Relaxed structures: Fe(110) on Sb2O3(100) (valentinite structure)

The metal film is strained to fit the substrate, and the learned potential PET-MAD placed it. DFT then relaxed the substrate's upper half and the film's two nearest planes, with the rest of the film rigid.

The interface (48 Fe, 24 O and 16 Sb atoms), relaxed in r2SCAN+rVV10:
88
Lattice="0 5.3895 0 -12.3666 0 0 0 0 27.9861" pbc="T T F"
Sb -10.75 0.977 5.501
Sb -7.805 3.672 5.5
O -6.862 1.998 6.046
O -11.693 4.693 6.047
O -9.131 0.167 6.309
O -9.425 2.862 6.309
O -11.635 1.888 7.042
O -6.919 4.584 7.04
Sb -7.651 0.999 7.525
Sb -10.904 3.694 7.527
Sb -1.578 1.716 7.853
Sb -4.608 4.412 7.855
O -5.47 0.794 8.401
O -0.717 3.489 8.399
O -3.081 2.593 8.913
O -3.106 5.287 8.916
O -0.725 0.786 9.392
O -5.461 3.481 9.393
Sb -4.608 1.731 9.948
Sb -1.575 4.426 9.948
Sb -10.725 0.927 10.397
Sb -7.803 3.623 10.399
O -6.922 1.876 10.926
O -11.608 4.571 10.923
O -9.223 0.057 11.435
O -9.305 2.75 11.434
O -11.595 1.819 11.979
O -6.93 4.514 11.983
Sb -7.731 0.95 12.505
Sb -10.797 3.648 12.504
Sb -1.385 1.615 12.653
Sb -4.763 4.307 12.667
O -5.401 0.794 13.082
O -0.75 3.494 13.066
O -2.971 2.503 13.699
O -3.167 5.197 13.699
O -0.762 0.739 14.345
O -5.368 3.432 14.367
Sb -4.455 1.559 14.656
Sb -1.671 4.262 14.654
Fe -0.929 1.201 16.458
Fe -5.109 3.896 16.483
Fe -7.142 2.496 16.745
Fe -11.26 5.191 16.744
Fe -9.208 1.179 16.782
Fe -11.25 2.555 16.767
Fe -9.194 3.875 16.785
Fe -7.152 5.253 16.766
Fe -5.072 1.152 16.932
Fe -3.015 2.527 16.881
Fe -0.961 3.848 16.916
Fe -3.024 5.223 16.89
Fe -11.239 1.171 18.816
Fe -7.122 1.175 18.836
Fe -9.189 2.522 18.834
Fe -0.931 2.484 18.827
Fe -5.075 2.554 18.831
Fe -11.253 3.869 18.835
Fe -7.139 3.866 18.815
Fe -9.188 5.216 18.835
Fe -5.077 5.178 18.835
Fe -0.935 5.248 18.824
Fe -3.01 1.174 18.883
Fe -3 3.867 18.883
Fe -9.184 1.17 20.905
Fe -5.061 1.17 20.905
Fe -0.939 1.17 20.905
Fe -11.245 2.518 20.905
Fe -7.122 2.518 20.905
Fe -3 2.518 20.905
Fe -9.184 3.865 20.905
Fe -5.061 3.865 20.905
Fe -0.939 3.865 20.905
Fe -11.245 5.212 20.905
Fe -7.122 5.212 20.905
Fe -3 5.212 20.905
Fe -11.245 1.17 22.923
Fe -7.123 1.17 22.923
Fe -3 1.17 22.923
Fe -9.184 2.518 22.923
Fe -5.061 2.518 22.923
Fe -0.939 2.518 22.923
Fe -11.245 3.865 22.923
Fe -7.123 3.865 22.923
Fe -3 3.865 22.923
Fe -9.184 5.212 22.923
Fe -5.061 5.212 22.923
Fe -0.939 5.212 22.923

The substrate's slab alone (24 O and 16 Sb atoms), relaxed in r2SCAN+rVV10:
40
Lattice="0 5.3895 0 -12.3666 0 0 0 0 27.9861" pbc="T T F"
Sb -10.75 0.977 5.501
Sb -7.805 3.672 5.5
O -6.862 1.998 6.046
O -11.693 4.693 6.047
O -9.131 0.167 6.309
O -9.425 2.862 6.309
O -11.635 1.888 7.042
O -6.919 4.584 7.04
Sb -7.651 0.999 7.525
Sb -10.904 3.694 7.527
Sb -1.578 1.716 7.853
Sb -4.608 4.412 7.855
O -5.47 0.794 8.401
O -0.717 3.489 8.399
O -3.081 2.593 8.913
O -3.106 5.287 8.916
O -0.725 0.786 9.392
O -5.461 3.481 9.393
Sb -4.608 1.731 9.948
Sb -1.575 4.426 9.948
Sb -10.748 0.967 10.378
Sb -7.805 3.66 10.38
O -6.918 1.918 10.925
O -11.635 4.613 10.921
O -9.229 0.095 11.398
O -9.325 2.79 11.396
O -11.656 1.887 11.918
O -6.899 4.579 11.922
Sb -7.726 0.972 12.475
Sb -10.826 3.668 12.472
Sb -1.46 1.678 12.742
Sb -4.728 4.371 12.743
O -5.45 0.791 13.238
O -0.74 3.489 13.235
O -2.94 2.514 13.966
O -3.25 5.209 13.968
O -0.684 0.675 14.227
O -5.504 3.368 14.229
Sb -4.554 1.7 14.778
Sb -1.634 4.396 14.777

The strained film alone (48 Fe atoms), relaxed in r2SCAN+rVV10:
48
Lattice="0 5.3895 0 -12.3666 0 0 0 0 27.9861" pbc="T T F"
Fe -8.66 0.579 16.773
Fe -4.537 0.579 16.773
Fe -0.415 0.579 16.773
Fe -10.721 1.926 16.773
Fe -6.598 1.926 16.773
Fe -2.476 1.926 16.773
Fe -8.66 3.273 16.773
Fe -4.537 3.273 16.773
Fe -0.415 3.273 16.773
Fe -10.721 4.621 16.773
Fe -6.599 4.621 16.773
Fe -2.476 4.621 16.773
Fe -10.736 0.579 18.841
Fe -6.614 0.579 18.841
Fe -2.491 0.579 18.841
Fe -8.675 1.926 18.841
Fe -4.553 1.926 18.841
Fe -0.43 1.926 18.841
Fe -10.736 3.274 18.841
Fe -6.614 3.274 18.841
Fe -2.491 3.274 18.841
Fe -8.675 4.621 18.841
Fe -4.553 4.621 18.841
Fe -0.43 4.621 18.841
Fe -8.66 0.579 20.918
Fe -4.537 0.579 20.918
Fe -0.415 0.579 20.918
Fe -10.721 1.926 20.918
Fe -6.599 1.926 20.918
Fe -2.476 1.926 20.918
Fe -8.66 3.274 20.918
Fe -4.537 3.274 20.918
Fe -0.415 3.274 20.918
Fe -10.721 4.621 20.918
Fe -6.599 4.621 20.918
Fe -2.476 4.621 20.918
Fe -10.721 0.579 22.937
Fe -6.599 0.579 22.937
Fe -2.476 0.579 22.937
Fe -8.66 1.926 22.937
Fe -4.537 1.926 22.937
Fe -0.415 1.926 22.937
Fe -10.721 3.274 22.937
Fe -6.599 3.274 22.937
Fe -2.476 3.274 22.937
Fe -8.66 4.621 22.937
Fe -4.537 4.621 22.937
Fe -0.415 4.621 22.937
